Relaxed surfaces of Zr2Ir3Pt3 (P63/mmc)

Miller indices refer to the conventional cell with roughly a = 5.6 Å, c = 9.2 Å. A slab's termination, or an adsorbate's site, needn't be the most stable one. Unless it was free, the lattice is the bulk crystal's, which may come from another functional.

A (0001) slab (12 Ir, 12 Pt and 8 Zr atoms), relaxed in r2SCAN with the first 16 atoms held:
32
Lattice="5.6444 0 0 -2.8222 4.8882 0 0 0 31.0792" pbc="T T F"
Zr 0 0 12.094
Ir 2.822 0 12.094
Ir -1.411 2.444 12.094
Ir 1.411 2.444 12.094
Zr 2.822 1.629 14.391
Pt 0 1.689 14.391
Pt -1.36 4.044 14.391
Pt 1.36 4.044 14.391
Zr 0 0 16.688
Ir 2.822 0 16.688
Ir -1.411 2.444 16.688
Ir 1.411 2.444 16.688
Pt 1.462 0.844 18.985
Pt 4.182 0.844 18.985
Pt 2.822 3.2 18.985
Zr 0 3.259 18.985
Zr 0 0 7.512
Ir -1.36 2.474 7.559
Ir 1.36 2.474 7.559
Ir 0 4.829 7.559
Pt 1.463 0.845 9.806
Pt 4.181 0.845 9.806
Pt 2.822 3.199 9.806
Zr 0 3.259 9.762
Zr 0 0 21.288
Ir -1.406 2.447 21.283
Ir 1.406 2.447 21.283
Ir 0 4.883 21.283
Pt 0 1.597 23.542
Zr 2.822 1.629 23.506
Pt -1.439 4.09 23.542
Pt 1.439 4.09 23.542

A (10-10) slab (18 Ir, 18 Pt and 12 Zr atoms), relaxed in r2SCAN with the first 16 atoms held:
48
Lattice="5.6444 0 0 0 9.1881 0 0 0 28.8794" pbc="T T F"
Zr 0 2.297 12.388
Pt 2.822 2.297 12.447
Ir 1.411 0 13.203
Ir 4.233 0 13.203
Ir 1.411 4.594 13.203
Ir 4.233 4.594 13.203
Pt 0 6.891 13.958
Zr 2.822 6.891 14.018
Pt 1.462 2.297 14.803
Pt 4.182 2.297 14.803
Zr 0 0 15.647
Ir 2.822 0 15.647
Zr 0 4.594 15.647
Ir 2.822 4.594 15.647
Pt 1.462 6.891 16.491
Pt 4.182 6.891 16.491
Zr 2.822 2.297 7.593
Pt 0 2.297 7.659
Ir 1.429 0.013 8.366
Ir 4.216 0.013 8.366
Ir 1.429 4.581 8.366
Ir 4.216 4.581 8.366
Pt 2.822 6.891 8.469
Zr 0 6.891 9.066
Pt 1.401 2.297 9.993
Pt 4.243 2.297 9.993
Ir 0 4.623 10.735
Zr 2.822 4.694 10.69
Zr 2.822 9.088 10.69
Ir 0 9.159 10.735
Pt 1.334 6.891 11.627
Pt 4.31 6.891 11.627
Pt 0 2.297 17.293
Zr 2.822 2.297 17.338
Ir 1.417 0.01 18.101
Ir 4.228 0.01 18.101
Ir 1.417 4.584 18.101
Ir 4.228 4.584 18.101
Pt 2.822 6.891 18.81
Zr 0 6.891 18.942
Pt 1.344 2.297 19.741
Pt 4.301 2.297 19.741
Zr 2.822 4.597 20.444
Zr 2.822 9.185 20.444
Ir 0 4.602 20.484
Ir 0 9.18 20.484
Pt 1.343 6.891 21.296
Pt 4.301 6.891 21.296

A (10-11) slab (18 Ir, 18 Pt and 12 Zr atoms), relaxed in r2SCAN with the first 16 atoms held:
48
Lattice="5.6444 0 0 2.8222 10.4075 0 0 0 26.534" pbc="T T F"
Pt 5.644 2.285 11.815
Zr 2.822 2.257 11.868
Ir 1.411 4.668 12.227
Ir 4.233 4.668 12.227
Zr 2.822 9.872 12.227
Ir 5.644 9.872 12.227
Pt 2.822 7.051 12.639
Zr 5.644 7.078 12.587
Pt 1.462 1.095 14.051
Pt 4.182 1.095 14.051
Ir 2.822 3.52 14.385
Zr 5.644 3.52 14.385
Ir 4.233 8.724 14.385
Ir 7.056 8.724 14.385
Pt 4.182 5.944 14.719
Pt 7.107 5.944 14.719
Pt 2.822 4.636 7.616
Zr 5.644 4.65 7.59
Zr 2.822 1.677 7.947
Ir 5.644 1.784 7.987
Ir 4.19 6.953 7.966
Ir 7.1 6.953 7.966
Zr 2.822 9.462 8.187
Pt 5.645 9.299 8.344
Pt 1.379 3.396 9.722
Pt 4.265 3.396 9.722
Ir 1.418 0.597 10.019
Ir 4.227 0.597 10.019
Zr 2.822 5.841 10.065
Ir 5.644 5.814 10.056
Pt 4.264 8.255 10.436
Pt 7.025 8.255 10.435
Pt 2.822 0.006 16.095
Zr 2.823 10.307 16.247
Ir 1.402 2.36 16.528
Ir 4.242 2.359 16.528
Ir 2.823 7.528 16.527
Zr 5.645 7.6 16.567
Zr 2.823 4.761 16.947
Pt 5.644 4.77 16.989
Pt 4.174 9.197 18.412
Pt 7.116 9.195 18.412
Zr 2.822 1.172 18.598
Ir 5.645 1.217 18.599
Ir 4.198 6.462 18.562
Ir 7.091 6.462 18.562
Pt 1.42 3.553 18.991
Pt 4.224 3.551 18.991

A (20-21) slab (30 Ir, 30 Pt and 20 Zr atoms), relaxed in r2SCAN with the first 26 atoms held:
80
Lattice="5.6444 0 0 2.8222 19.0153 0 0 0 26.8098" pbc="T T F"
Zr 5.644 5.822 11.24
Pt 4.182 15.322 11.268
Pt 7.107 15.322 11.268
Zr 2.822 3.183 12.224
Ir 5.644 3.183 12.224
Ir 4.233 12.691 12.224
Ir 7.056 12.691 12.224
Zr 5.644 0.544 13.208
Pt 4.284 10.06 13.18
Pt 7.004 10.06 13.18
Pt 2.822 0.529 13.265
Zr 2.822 7.623 13.405
Ir 5.644 7.623 13.405
Ir 4.233 17.13 13.405
Ir 7.056 17.13 13.405
Pt 2.822 14.716 13.545
Pt 1.36 5.186 13.63
Pt 4.284 5.186 13.63
Zr 5.644 14.701 13.602
Ir 1.411 2.555 14.586
Ir 4.233 2.555 14.586
Zr 2.822 12.062 14.586
Ir 5.644 12.062 14.586
Pt 4.284 18.939 15.541
Pt 7.004 18.939 15.541
Zr 5.644 9.424 15.57
Zr 5.644 4.331 7.652
Ir 2.822 4.454 7.685
Zr 2.822 1.884 8.39
Pt 4.153 11.298 8.516
Pt 7.135 11.298 8.517
Pt 5.644 1.738 8.597
Ir 4.265 18.392 8.738
Ir 7.024 18.391 8.738
Ir 2.822 8.864 8.754
Zr 5.644 8.886 8.78
Pt 1.441 6.471 8.886
Pt 4.203 6.471 8.886
Zr 2.822 15.995 8.891
Pt 5.644 16.086 8.948
Ir 1.395 3.793 9.845
Ir 4.249 3.792 9.845
Ir 2.822 13.352 9.812
Zr 5.644 13.308 9.866
Zr 2.822 10.689 10.805
Pt 1.386 1.192 10.857
Pt 4.259 1.192 10.857
Pt 5.644 10.663 10.942
Ir 1.411 8.254 11.045
Ir 4.234 8.255 11.045
Ir 2.822 17.749 11.028
Zr 5.644 17.782 11.049
Pt 2.822 5.83 11.233
Pt 2.822 9.447 15.595
Ir 1.415 6.977 15.754
Ir 4.23 6.977 15.753
Ir 5.645 16.525 15.785
Pt 5.644 4.573 15.878
Pt 4.253 14.083 15.939
Pt 7.037 14.084 15.939
Zr 2.822 16.561 15.851
Zr 2.822 4.517 16.015
Ir 4.235 11.431 16.942
Ir 7.055 11.432 16.941
Ir 2.822 1.857 16.954
Zr 5.645 1.851 16.974
Pt 1.425 8.743 17.83
Pt 4.218 8.743 17.83
Ir 2.823 6.315 18.017
Zr 5.645 6.354 18.038
Zr 5.645 18.281 17.984
Ir 4.211 15.864 18.068
Ir 7.078 15.864 18.068
Zr 2.823 13.422 18.244
Pt 5.645 13.447 18.167
Pt 1.453 3.944 18.361
Pt 4.193 3.945 18.36
Pt 2.823 18.155 18.485
Ir 1.431 1.323 19.153
Ir 4.214 1.323 19.152
